Relaxed structures: Pmn21 AgCd2GaS4(010) on P63mc CdS(10-10)

1 cell of AgCd2GaS4(010) on 2 of CdS(10-10), with [001] along [0001]; the film is strained by +2.3% and +2.0% in the plane and −2.2% along its normal. The learned potential PET-MAD placed the film on the substrate, for up to three pairs of terminations. DFT then relaxed up to 6 Å on each side of the interface, with the rest of the substrate held and the rest of the film rigid, and the same atoms of each slab alone.

The strained slab of Pmn21 AgCd2GaS4(010) alone (8 Ag, 16 Cd, 8 Ga and 32 S atoms), relaxed in r2SCAN+rVV10:
64
Lattice="0 6.7608 0 -8.2985 0 0 0 0 38.4" pbc="T T F"
S -6.375 4.139 6.815
S -1.925 4.139 6.816
Cd -6.274 6.452 7.538
Cd -2.023 6.452 7.538
S 0 1.157 7.71
Ga -0.001 3.496 7.807
Ag -4.151 3.508 7.931
S -4.149 0.889 8.16
S 0 4.24 10.015
Ag -0.004 0.044 10.052
Ga -4.149 0.129 10.326
S -4.148 4.592 10.345
S -6.104 0.891 11.23
S -2.196 0.893 11.235
Cd -6.232 3.459 11.248
Cd -2.065 3.461 11.251
Cd -6.225 0.045 13.632
Cd -2.074 0.049 13.64
S -6.364 4.244 13.674
S -1.919 4.248 13.675
S -8.297 1.162 14.595
Ga -8.29 3.461 14.636
Ag -4.138 3.417 14.731
S -4.157 0.852 14.863
S -0.008 4.235 16.782
Ag -8.282 0.037 16.916
Ga -4.137 0.082 17.01
S -4.147 4.544 17.053
S -6.066 0.868 17.971
S -2.212 0.864 17.973
Cd -6.224 3.431 18.005
Cd -2.075 3.425 18.014
Cd -6.225 0.045 20.381
Cd -2.074 0.049 20.389
S -6.364 4.244 20.422
S -1.919 4.248 20.424
S -8.297 1.162 21.343
Ga -8.29 3.461 21.385
Ag -4.138 3.417 21.479
S -4.157 0.852 21.611
S -0.008 4.235 23.53
Ag -8.282 0.037 23.664
Ga -4.137 0.082 23.759
S -4.147 4.544 23.801
S -6.066 0.868 24.72
S -2.212 0.864 24.722
Cd -6.224 3.431 24.753
Cd -2.075 3.425 24.763
Cd -6.225 0.045 27.129
Cd -2.074 0.049 27.137
S -6.364 4.244 27.171
S -1.919 4.248 27.172
S -8.295 1.171 28.056
Ga -8.291 3.465 28.101
Ag -4.143 3.392 28.325
S -4.151 0.817 28.36
S -8.293 4.225 30.261
Ag -8.281 0.089 30.457
Ga -4.143 0.079 30.575
S -4.144 4.499 30.663
Cd -6.162 3.034 30.881
Cd -2.127 3.032 30.873
S -6.057 0.715 31.578
S -2.22 0.711 31.564
